Relaxed structures from a DFT study of these cases:
- an O vacancy with added H near the interface of amorphous Al2O3 on amorphous InGaZnO4
- an O vacancy near the interface of amorphous Al2O3 on amorphous InGaZnO4

They can include metastable forms and reference structures, such as a clean host or a free molecule. Learned potentials proposed many of the starting structures, and made any amorphous part.

A periodic cell (Al52Ga20HIn20O157Zn20, charge +3), relaxed in r2SCAN:
270
Lattice="11 0 0 0 11 0 0 0 25.6374" pbc="T T T"
Ga 8.407 3.789 0.111
O 10.652 10.134 0.101
O 0.358 7.674 0.293
O 7.706 9.251 0.441
In 2.73 3.859 0.557
O 5.885 7.14 0.652
Zn 3.625 0.356 0.78
O 9.128 5.345 1.042
O 5.82 3.179 1.15
Ga 5.792 5.226 1.063
In 3.884 7.502 1.1
O 3.91 5.414 1.331
In 9.524 8.805 1.316
O 3.121 9.454 1.34
O 9.113 2.708 1.46
In 0.035 6.004 1.511
O 3.074 2.071 1.616
O 0.38 0.98 1.68
Zn 10.977 2.87 1.686
Zn 6.92 10.161 1.941
O 5.276 0.172 2.09
O 1.12 4.324 2.133
Ga 5.745 1.937 2.453
O 9.669 7.327 2.748
O 8.836 10.361 2.653
O 6.443 5.526 2.878
Zn 8.438 5.596 2.886
Ga 10.493 0.17 3.049
O 4.438 7.689 3.135
Ga 2.876 1.913 3.426
Zn 8.77 2.708 3.371
O 1.189 6.63 3.425
O 0.405 9.594 3.459
In 4.22 9.786 3.466
O 7.157 1.709 3.597
O 4.636 2.568 3.847
O 6.384 9.451 3.87
Zn 5.095 4.597 4.004
Ga 1.449 4.753 3.961
Ga 10.901 7.891 4.037
O 2.916 0.246 4.134
O 9.276 4.374 4.19
O 1.634 2.869 4.336
Zn 3.028 6.998 4.315
In 6.221 7.357 4.29
O 9.985 1.36 4.357
O 3.266 5.076 4.534
In 7.829 10.943 4.578
Zn 1.593 10.043 4.947
O 3.036 8.728 5.141
O 8.001 6.867 5.17
Ga 5.655 2.267 5.507
O 6.247 4.03 5.498
Zn 0.034 2.639 5.572
O 0.837 4.801 5.775
O 10.858 7.967 5.824
In 8.326 4.89 5.953
O 5.129 6.755 6.04
O 9.026 10.047 5.957
O 6.63 0.831 6.053
In 2.731 3.885 6.334
O 4.072 2.172 6.527
O 1.044 10.59 6.744
Zn 0.388 6.346 6.8
In 8.822 8.112 6.775
In 3.984 8.177 6.989
Zn 2.743 0.753 7.076
O 1.417 2.406 7.127
O 9.691 2.446 7.084
In 10.02 0.318 7.264
Zn 5.655 5.305 7.355
O 9.523 6.128 7.412
O 4.246 10.266 7.365
O 1.913 7.447 7.611
O 7.44 4.413 7.785
O 7.03 8.723 7.807
Ga 0.952 9.037 7.78
In 6.388 10.764 7.836
O 3.978 4.408 7.917
O 10.222 8.86 8.44
In 8.021 2.531 8.534
Ga 4.332 2.639 8.497
O 8.347 0.329 8.558
O 6.007 1.855 8.612
In 0.231 3.02 8.756
Zn 8.549 5.487 9.034
O 3.278 1.091 9.062
O 4.246 8.223 9.115
O 10.867 0.946 9.282
O 5.917 6.008 9.266
O 1.968 9.627 9.307
Ga 3.873 10.112 9.279
O 9.464 3.8 9.634
Zn 2.273 7.508 9.616
In 6.338 8.051 9.662
Zn 1.585 0.422 9.966
O 1.659 3.861 9.983
O 5.636 10.394 9.959
Ga 10.008 7.926 10.07
O 8.332 7.062 10.202
O 4.497 3.351 10.348
Ga 4.709 5.219 10.379
O 0.475 6.897 10.366
In 9.276 0.232 10.524
Zn 5.94 1.44 10.564
O 7.865 1.807 10.685
O 3.189 6.311 10.805
Ga 2.841 2.954 11.164
O 9.735 9.354 11.252
O 2.064 1.351 11.556
In 1.207 5.294 11.582
In 9.133 3.088 11.701
O 3.433 9.326 11.751
O 5.414 5.876 12.042
Zn 7.505 6.395 11.995
Ga 4.231 7.466 11.973
O 5.94 8.405 11.991
Zn 5.108 10.301 12.209
O 5.14 1.221 12.275
O 10.992 3.607 12.297
O 10.044 1.021 12.402
O 8.117 4.686 12.476
O 2.798 4.121 12.568
Ga 0.838 1.268 12.891
Ga 9.82 8.953 13.053
Ga 2.321 9.164 13.241
O 8.325 7.794 13.275
O 0.575 8.315 13.335
Zn 4.316 4.837 13.446
O 3.248 7.387 13.501
O 0.554 5.621 13.585
Ga 5.946 2.01 13.677
O 7.812 2.223 13.742
Ga 6.694 8.477 13.805
O 1.494 10.781 13.797
O 5.851 3.813 14.045
Al 0.029 4.008 14.083
Al 7.698 4.106 14.088
O 6.306 10.238 14.059
O 0.607 2.292 14.389
Al 0.683 7.019 14.55
O 9.539 10.071 14.495
In 9.361 1.202 14.776
O 9.387 3.849 14.867
O 7.411 5.636 15.048
O 3.072 9.288 15.076
Al 3.619 7.562 15.308
O 5.729 7.661 15.263
O 5.357 1.483 15.393
O 4.101 5.733 15.357
O 10.225 7.327 15.48
Al 1.872 10.489 15.536
O 1.951 6.817 15.72
Al 6.243 10.976 15.664
O 3.041 3.422 15.794
O 0.663 4.291 15.926
Al 5.794 5.774 15.864
Al 8.686 6.556 15.915
Al 9.827 9.053 15.923
Al 1.358 2.543 16.076
Al 2.409 5.082 16.063
O 7.886 0.405 16.226
O 2.188 1.009 16.278
O 8.215 8.303 16.311
Al 4.612 2.821 16.368
O 0.431 9.725 16.367
O 10.512 2 16.641
Al 9.804 3.714 16.691
O 5.74 4.174 16.818
O 5.58 9.81 16.813
Al 6.562 8.283 16.944
O 8.966 5.295 17.137
O 8.102 2.944 17.29
O 3.93 7.738 17.272
O 6.639 6.454 17.427
Al 7.314 4.478 17.621
Al 7.925 1.269 17.772
Al 4.207 9.383 17.825
O 2.724 10.196 17.762
O 4.271 1.946 17.87
O 2.347 5.301 17.856
O 1.564 2.672 18.029
Al 2.611 1.092 18.085
Al 0.96 9.642 18.076
Al 2.717 6.949 18.298
Al 10.883 1.907 18.575
O 10.386 3.745 18.564
O 1.292 7.941 18.566
O 6.523 0.62 18.665
O 6.856 8.589 18.729
O 10.217 9.204 18.696
O 0.883 0.32 18.754
O 9.311 0.97 18.822
Al 1.233 4.296 18.844
Al 7.277 6.874 19.144
Al 5.11 1.601 19.393
O 7.556 4.824 19.372
O 9.036 6.854 19.37
Al 10.694 7.551 19.378
Al 9.466 5.072 19.498
O 4.625 9.445 19.62
O 0.277 5.743 19.693
Al 9.505 10.466 19.705
Al 6.46 10.057 19.801
O 3.296 0.988 19.913
O 3.534 6.837 19.877
O 5.954 2.933 20.338
O 0.543 2.092 20.381
O 2.181 4.16 20.383
O 6.032 6.499 20.366
Al 1.153 0.375 20.576
O 8.049 10.223 20.605
Al 4.903 7.864 20.709
Al 6.175 4.736 20.78
O 2.152 9.841 20.778
O 5.588 0.468 20.887
Al 3.836 10.581 20.933
Al 3.086 5.545 20.988
O 10.582 10.643 21.03
O 10.989 7.783 21.133
O 9.623 4.816 21.286
Al 1.528 2.939 21.534
O 6.195 8.891 21.481
O 4.477 4.693 21.636
Al 6.478 1.842 21.68
Al 0.234 5.673 21.677
Al 1.838 8.335 21.701
O 1.913 6.439 21.996
O 3.684 8.268 22.036
O 8.186 2.184 22.205
Al 7.631 9.558 22.214
O 7.148 4.794 22.329
O 1.216 0.73 22.426
Al 8.685 3.911 22.45
O 2.878 2.52 22.649
O 0.699 4.087 22.581
Al 10.312 8.063 22.738
Al 10.784 10.661 22.758
O 3.911 10.877 22.759
O 9.247 9.395 22.95
Al 4.262 3.549 22.974
O 5.641 2.468 23.077
O 0.795 9.045 23.165
O 7.061 10.966 23.251
Al 2.631 0.901 23.413
O 10.746 6.508 23.375
O 5.042 6.344 23.64
Al 4.197 7.81 23.649
Al 6.694 5.862 23.7
Al 8.312 1.246 23.767
Al 5.341 10.749 23.828
O 7.587 7.372 23.863
O 10.022 0.764 24.011
O 9.432 3.931 24.083
Al 0.2 3.984 24.247
O 5.288 9.062 24.406
Al 1.13 6.83 24.503
O 4.193 3.624 24.726
O 2.738 7.661 24.716
O 1.976 0.281 24.967
O 7.511 2.169 24.989
Al 5.721 2.564 25.018
H 10.096 9.998 24.954
O 4.934 0.907 25.062
Al 6.71 8.167 25.137
O 6.847 4.782 25.154
O 1.2 5.185 25.159
O 0.705 2.662 25.288
Al 0.329 0.909 25.507
Zn 1.666 9.326 25.628

A periodic cell (Al52Ga20HIn20O157Zn20, charge +3), relaxed in r2SCAN:
270
Lattice="11 0 0 0 11 0 0 0 25.6374" pbc="T T T"
Ga 8.386 3.743 0.129
O 10.871 10.04 0.203
O 7.573 9.311 0.401
O 0.483 7.566 0.463
In 2.724 3.824 0.572
O 5.848 7.113 0.618
Zn 3.57 0.341 0.707
O 5.804 3.176 1.149
Ga 5.767 5.205 1.05
O 9.036 5.301 1.064
In 3.851 7.483 1.063
In 9.44 8.891 1.107
O 3.886 5.392 1.334
Zn 1.292 9.327 1.285
O 9.111 2.652 1.468
O 3.148 9.452 1.499
O 3.102 2.057 1.635
Zn 10.976 2.828 1.645
In 10.926 5.926 1.568
O 0.469 0.969 1.749
Zn 6.861 10.172 1.951
O 5.222 0.176 2.102
O 1.086 4.29 2.161
Ga 5.672 1.94 2.451
O 9.562 7.41 2.628
O 8.794 10.366 2.626
O 6.391 5.521 2.87
Zn 8.364 5.652 2.903
Ga 10.432 0.178 3.008
O 4.409 7.663 3.122
O 0.444 9.555 3.295
Ga 2.827 1.884 3.433
Zn 8.731 2.725 3.359
O 1.09 6.609 3.432
In 4.205 9.785 3.494
O 7.097 1.747 3.612
O 4.584 2.572 3.86
Ga 10.777 7.885 3.949
O 6.352 9.457 3.886
Zn 5.039 4.602 3.99
Ga 1.393 4.731 3.978
O 2.863 0.229 4.173
O 9.253 4.396 4.162
Zn 2.961 6.992 4.264
In 6.178 7.352 4.276
O 9.935 1.331 4.353
O 1.608 2.852 4.367
O 3.215 5.081 4.532
In 7.805 10.97 4.561
Zn 1.535 9.986 4.934
O 7.989 6.871 5.107
O 2.998 8.704 5.123
Ga 5.651 2.28 5.482
O 6.215 4.055 5.488
Zn 0.018 2.592 5.573
O 10.81 8.002 5.73
O 0.808 4.798 5.797
In 8.304 4.902 5.927
O 8.997 10.058 5.938
O 5.125 6.757 6.043
O 6.629 0.853 6.059
In 2.711 3.883 6.333
O 4.073 2.179 6.526
Zn 0.362 6.395 6.737
In 8.794 8.123 6.734
O 1.021 10.583 6.724
Zn 2.744 0.749 7.035
In 3.959 8.17 6.967
O 1.413 2.39 7.128
O 9.684 2.428 7.079
In 9.997 0.3 7.268
Zn 5.641 5.293 7.337
O 4.229 10.261 7.343
O 9.498 6.161 7.373
O 1.877 7.472 7.589
O 7.44 4.412 7.765
O 7.015 8.728 7.784
Ga 0.951 9.071 7.815
In 6.378 10.768 7.824
O 3.961 4.41 7.917
O 10.209 8.872 8.42
In 8.015 2.531 8.521
Ga 4.323 2.636 8.484
O 8.334 0.325 8.566
O 6.002 1.857 8.613
In 0.225 3.02 8.743
O 3.277 1.083 9.047
Zn 8.547 5.498 9.004
O 4.225 8.222 9.094
O 10.859 0.946 9.282
O 5.91 6.006 9.251
O 1.962 9.639 9.323
Ga 3.866 10.116 9.261
O 9.46 3.812 9.613
Zn 2.267 7.498 9.596
In 6.324 8.051 9.635
O 5.629 10.384 9.944
Zn 1.585 0.447 9.957
O 1.653 3.86 9.978
Ga 9.997 7.934 10.051
O 8.324 7.069 10.181
O 4.493 3.35 10.34
O 0.467 6.904 10.35
Ga 4.702 5.218 10.364
In 9.272 0.241 10.531
Zn 5.937 1.453 10.557
O 7.866 1.82 10.682
O 3.183 6.314 10.796
Ga 2.838 2.962 11.159
O 9.736 9.358 11.242
O 2.073 1.355 11.556
In 1.207 5.304 11.568
In 9.134 3.109 11.684
O 3.444 9.326 11.749
O 5.409 5.876 12.027
Zn 7.499 6.407 11.976
Ga 4.232 7.466 11.967
O 5.948 8.4 11.986
Zn 5.121 10.3 12.192
O 5.152 1.22 12.27
O 10.987 3.628 12.287
O 10.053 1.031 12.406
O 8.114 4.7 12.466
O 2.8 4.129 12.562
Ga 0.85 1.266 12.892
Ga 9.832 8.952 13.042
Ga 2.334 9.173 13.237
O 8.335 7.796 13.268
O 0.591 8.322 13.321
Zn 4.321 4.84 13.439
O 3.255 7.388 13.499
O 0.584 5.628 13.581
Ga 5.954 2.017 13.671
O 7.819 2.237 13.733
Ga 6.705 8.481 13.796
O 1.506 10.786 13.803
O 5.855 3.82 14.044
Al 0.042 4.019 14.071
Al 7.706 4.115 14.079
O 6.322 10.243 14.051
O 0.626 2.308 14.378
Al 0.709 7.03 14.538
O 9.558 10.078 14.482
In 9.373 1.213 14.757
O 9.4 3.864 14.855
O 7.421 5.643 15.04
O 3.09 9.295 15.071
Al 3.636 7.568 15.303
O 5.745 7.665 15.259
O 5.371 1.489 15.388
O 4.113 5.74 15.357
O 10.242 7.336 15.456
Al 1.891 10.492 15.542
O 1.964 6.83 15.727
Al 6.26 10.983 15.654
O 3.055 3.431 15.791
O 0.676 4.303 15.921
Al 5.807 5.778 15.861
Al 8.705 6.564 15.89
Al 9.845 9.058 15.905
Al 1.371 2.552 16.068
Al 2.42 5.09 16.059
O 7.904 0.419 16.21
O 2.2 1.018 16.275
O 8.236 8.308 16.302
Al 4.63 2.833 16.362
O 0.446 9.722 16.37
O 10.529 2.018 16.633
Al 9.823 3.734 16.681
O 5.761 4.183 16.819
O 5.601 9.815 16.804
Al 6.583 8.287 16.936
O 8.988 5.318 17.122
O 8.125 2.962 17.277
O 3.947 7.749 17.259
O 6.66 6.459 17.427
Al 7.343 4.497 17.615
O 2.737 10.202 17.75
Al 7.942 1.286 17.754
Al 4.224 9.394 17.813
O 4.287 1.962 17.866
O 2.352 5.311 17.855
O 1.575 2.682 18.022
Al 2.627 1.105 18.083
Al 0.975 9.649 18.079
Al 2.732 6.96 18.277
O 6.538 0.63 18.639
Al 10.899 1.919 18.565
O 10.404 3.769 18.567
O 1.321 7.957 18.606
O 6.882 8.596 18.719
O 10.24 9.208 18.714
O 0.896 0.326 18.753
O 9.328 0.984 18.802
Al 1.237 4.303 18.839
Al 7.306 6.883 19.142
Al 5.137 1.613 19.384
O 7.6 4.829 19.37
O 9.058 6.872 19.42
Al 10.715 7.569 19.419
Al 9.495 5.085 19.535
O 4.645 9.45 19.606
O 0.29 5.766 19.723
Al 9.52 10.487 19.692
Al 6.476 10.072 19.775
O 3.311 0.997 19.9
O 3.562 6.846 19.852
O 6.006 2.925 20.331
O 0.545 2.097 20.368
O 2.185 4.143 20.369
O 6.059 6.49 20.351
Al 1.159 0.379 20.579
O 8.056 10.265 20.581
Al 4.947 7.862 20.694
Al 6.218 4.728 20.775
O 2.171 9.847 20.767
O 5.606 0.47 20.868
Al 3.133 5.512 20.929
Al 3.858 10.597 20.919
O 10.582 10.669 21.03
O 0.064 7.859 21.176
O 9.666 4.822 21.326
Al 1.541 2.922 21.529
Al 1.927 8.257 21.549
O 6.234 8.884 21.458
O 4.511 4.67 21.596
Al 6.504 1.831 21.686
Al 0.298 5.635 21.719
O 1.961 6.41 21.913
O 3.714 8.256 22.006
O 8.213 2.162 22.23
Al 7.652 9.586 22.18
O 7.193 4.781 22.319
O 1.199 0.767 22.428
Al 8.717 3.886 22.467
O 2.914 2.52 22.603
O 0.725 4.057 22.61
O 3.92 10.888 22.734
Al 10.34 8.069 22.778
Al 10.698 10.76 22.762
O 9.268 9.393 22.894
Al 4.284 3.555 22.962
O 5.662 2.474 23.073
O 0.849 9.153 23.16
O 7.058 10.962 23.234
Al 2.645 0.925 23.399
O 10.88 6.569 23.434
O 5.113 6.332 23.556
Al 4.202 7.756 23.62
Al 6.747 5.835 23.702
Al 8.302 1.221 23.808
Al 5.335 10.729 23.82
O 7.653 7.333 23.924
H 1.277 9.363 24.011
O 9.995 0.75 24.065
O 9.442 3.927 24.104
Al 0.209 3.893 24.274
O 5.268 9.032 24.362
O 4.179 3.605 24.715
Al 1.204 6.764 24.67
O 2.801 7.536 24.697
O 2.059 0.338 24.945
O 7.498 2.153 25.01
Al 5.714 2.558 25.016
O 4.97 0.884 25.064
O 6.827 4.74 25.141
Al 6.67 8.147 25.11
O 1.196 5.085 25.192
O 0.673 2.574 25.318
Al 0.381 0.766 25.536

A periodic cell (Al52Ga20HIn20O157Zn20, charge +3), relaxed in r2SCAN:
270
Lattice="11 0 0 0 11 0 0 0 25.6374" pbc="T T T"
O 9.67 7.282 0.05
O 7.53 9.443 0.035
O 0.715 10.213 0.113
In 2.688 3.955 0.46
Zn 3.336 0.62 0.638
O 6.546 7.181 0.827
Zn 6.407 10.727 0.763
In 3.554 7.612 1.034
O 1.377 7.808 0.959
Ga 5.862 5.353 1.084
O 4.008 5.56 1.053
O 5.824 3.196 1.179
O 9.148 4.429 1.277
In 0.192 6.136 1.326
In 8.381 8.333 1.545
O 3.346 9.832 1.524
O 10.689 1.116 1.583
Zn 10.688 3.05 1.555
O 2.998 2.264 1.693
Zn 1.423 9.71 1.828
O 0.924 4.368 2.252
O 5.677 0.21 2.438
Ga 5.983 2.046 2.566
O 9.572 7.032 2.713
O 8.644 10.029 2.738
O 6.466 5.459 2.921
Ga 10.151 0.089 2.993
Zn 8.46 5.251 2.974
O 4.384 7.691 2.985
O 7.596 1.76 3.381
O 0.339 9.605 3.398
Ga 2.901 2.031 3.501
O 1.144 6.691 3.509
In 4.228 9.861 3.495
O 4.745 2.559 3.902
O 2.793 0.308 4.044
Zn 5.09 4.59 4.038
Ga 1.405 4.829 3.981
Ga 10.739 7.84 3.955
Zn 2.965 7.084 4.222
In 7.358 10.773 4.27
O 9.389 4.349 4.403
In 6.07 7.261 4.373
O 10.228 1.085 4.547
Zn 8.862 2.521 4.518
O 1.726 2.994 4.51
O 3.288 5.157 4.482
O 5.934 9.318 4.565
Zn 1.507 10.13 4.968
O 2.944 8.8 5.069
O 7.901 6.886 5.22
O 6.285 4.091 5.539
Ga 5.587 2.388 5.667
O 10.698 8.112 5.722
Zn 0.16 3.021 5.774
O 8.612 10.056 5.816
O 6.643 0.959 5.906
O 0.918 5 5.859
In 8.33 5.003 6.078
O 5.003 6.755 6.142
In 2.803 4.113 6.402
O 4.007 2.311 6.602
O 9.424 2.595 6.649
In 9.861 0.446 6.665
O 0.948 10.744 6.747
Zn 0.382 6.597 6.795
In 8.754 8.194 6.762
In 3.946 8.357 6.899
Zn 2.651 0.927 7.148
O 1.416 2.634 7.269
O 4.233 10.442 7.279
O 9.539 6.248 7.446
Zn 5.676 5.487 7.509
O 1.853 7.701 7.606
In 6.522 10.824 7.683
O 7.436 4.515 7.904
O 7.055 8.793 7.887
Ga 0.911 9.293 7.935
O 4.036 4.505 8.023
O 8.54 0.467 8.359
O 6.086 1.905 8.548
In 8.11 2.594 8.494
O 10.206 8.931 8.518
Ga 4.414 2.732 8.574
In 0.414 3.102 9.004
O 4.25 8.37 9.033
O 3.327 1.216 9.116
Zn 8.605 5.581 9.087
Ga 3.955 10.273 9.169
O 0.03 1.101 9.443
O 5.973 6.16 9.378
O 2.037 9.798 9.357
O 9.556 3.834 9.586
Zn 2.376 7.655 9.593
In 6.327 8.213 9.739
O 5.721 10.476 9.848
Ga 10.084 7.976 10.135
Zn 1.7 0.507 10.16
O 1.831 3.936 10.16
O 8.425 7.112 10.272
In 9.428 0.245 10.418
O 4.645 3.422 10.405
O 0.621 7.036 10.449
Zn 6.099 1.379 10.539
Ga 4.801 5.292 10.465
O 8.011 1.788 10.633
O 3.292 6.435 10.801
Ga 3.026 2.983 11.28
O 9.858 9.424 11.337
O 2.209 1.416 11.737
In 9.249 3.133 11.694
In 1.444 5.472 11.66
O 3.402 9.359 11.859
Zn 7.57 6.36 11.987
Ga 4.268 7.546 12.043
O 5.931 8.524 11.97
O 5.478 5.977 12.12
O 5.209 1.274 12.236
O 10.844 4.295 12.347
O 10.159 1.235 12.431
O 8.003 4.58 12.408
Zn 5.016 10.372 12.366
O 2.933 4.237 12.579
Ga 0.939 1.258 13.039
Ga 9.848 8.864 13.118
O 8.322 7.758 13.236
Ga 2.263 9.084 13.303
Zn 4.409 4.924 13.492
O 3.221 7.346 13.533
O 0.555 8.1 13.454
Ga 5.96 2.04 13.696
O 7.828 2.218 13.806
Ga 6.726 8.481 13.795
O 1.375 10.685 13.861
O 6.276 10.237 14.046
O 5.879 3.828 14.075
Al 0.05 4.11 14.088
Al 7.738 4.102 14.089
O 0.85 2.556 14.298
O 1.19 5.427 14.315
O 9.498 9.947 14.548
In 9.262 1.045 14.776
O 9.448 3.986 14.861
Al 0.728 7.016 14.874
O 7.409 5.606 15.051
O 3.117 9.294 15.051
O 5.694 7.645 15.189
O 4.08 5.729 15.335
Al 3.71 7.581 15.329
O 5.303 1.464 15.364
Al 1.887 10.425 15.609
O 10.184 7.23 15.665
Al 6.172 10.953 15.66
O 2.972 3.386 15.771
Al 5.778 5.671 15.849
Al 2.366 5.065 15.919
Al 1.299 2.487 16.091
Al 8.604 6.471 16.07
O 2.033 6.997 16.054
Al 9.752 8.995 16.083
O 7.823 0.263 16.23
O 2.168 0.984 16.253
O 8.114 8.243 16.294
O 0.423 9.648 16.333
O 10.431 1.854 16.355
Al 4.514 2.774 16.366
O 0.581 4.181 16.453
Al 9.765 3.549 16.707
O 5.675 4.099 16.803
O 5.51 9.793 16.779
Al 6.438 8.219 16.905
O 8.021 2.79 17.193
O 8.874 5.127 17.23
O 4.07 7.711 17.281
O 6.626 6.388 17.353
Al 7.237 4.294 17.619
O 2.662 10.155 17.657
Al 7.892 1.143 17.761
O 2.558 5.19 17.754
Al 4.16 9.37 17.81
O 4.211 1.904 17.861
Al 2.614 6.914 18.012
Al 0.911 9.589 18.045
Al 2.57 1.023 18.112
O 1.444 2.47 18.095
Al 1.101 4.3 18.394
O 10.093 9.069 18.473
O 6.449 0.554 18.628
O 10.207 3.442 18.598
O 1.315 7.976 18.568
O 6.742 8.502 18.679
O 9.298 0.813 18.772
Al 10.86 1.777 18.831
O 0.068 5.727 18.812
O 0.801 0.145 18.892
Al 7.181 6.787 19.096
Al 9.439 5.027 19.245
Al 10.637 7.409 19.227
O 7.437 4.695 19.34
Al 5.036 1.491 19.385
O 8.901 6.816 19.364
O 4.558 9.383 19.572
Al 9.466 10.279 19.633
Al 6.381 9.981 19.71
O 3.319 0.856 19.848
O 3.249 6.884 19.843
O 1.886 4.171 20.157
O 5.821 6.346 20.189
O 5.885 2.785 20.368
O 7.959 10.227 20.472
O 0.425 1.807 20.596
Al 4.864 7.791 20.565
Al 6.074 4.605 20.667
Al 0.965 0.062 20.772
Al 2.978 5.377 20.82
O 2.129 9.664 20.767
O 5.532 0.316 20.877
O 0.199 7.431 20.924
Al 3.762 10.477 20.933
O 9.726 4.804 21.041
Al 1.993 7.868 21.088
O 10.426 10.261 21.074
Al 1.331 3.034 21.389
O 6.217 8.716 21.358
O 4.38 4.578 21.592
Al 6.512 1.651 21.663
Al 0.191 5.79 21.851
O 3.733 8.177 21.899
O 1.985 6.221 21.98
O 8.182 2.221 22.129
Al 7.552 9.569 22.052
Al 8.688 3.963 22.173
O 7.065 4.774 22.183
O 2.712 2.399 22.351
O 1.057 0.144 22.619
O 0.602 4.03 22.591
Al 4.132 3.311 22.835
O 3.802 10.914 22.784
O 8.96 9.088 22.913
Al 10.518 10.143 22.884
O 7.054 0.116 22.996
O 5.527 2.196 23.073
Al 2.415 0.913 23.297
O 10.443 6.115 23.407
Al 4.254 8.089 23.534
Al 6.723 5.745 23.622
Al 5.337 0.005 23.677
Al 8.377 1.241 23.667
Al 9.635 7.623 23.742
O 0.192 8.651 23.685
O 9.153 4.042 23.874
O 7.846 7.071 23.945
O 5.352 6.788 23.974
O 9.889 0.458 24.057
O 5.471 9.272 24.131
Al 10.956 4.323 24.189
O 4.125 3.512 24.597
O 2.98 8.279 24.692
Al 6.621 8.064 24.864
O 2.043 1.242 24.952
O 7.537 2.051 25.028
Al 1.292 8.718 25.009
Al 5.695 2.634 25.052
O 6.689 4.641 25.052
O 10.868 2.763 25.241
O 5.153 0.824 25.272
O 1.118 5.108 25.326
Al 0.21 0.952 25.385
Ga 8.316 3.692 25.463
H 9.036 6.552 25.568
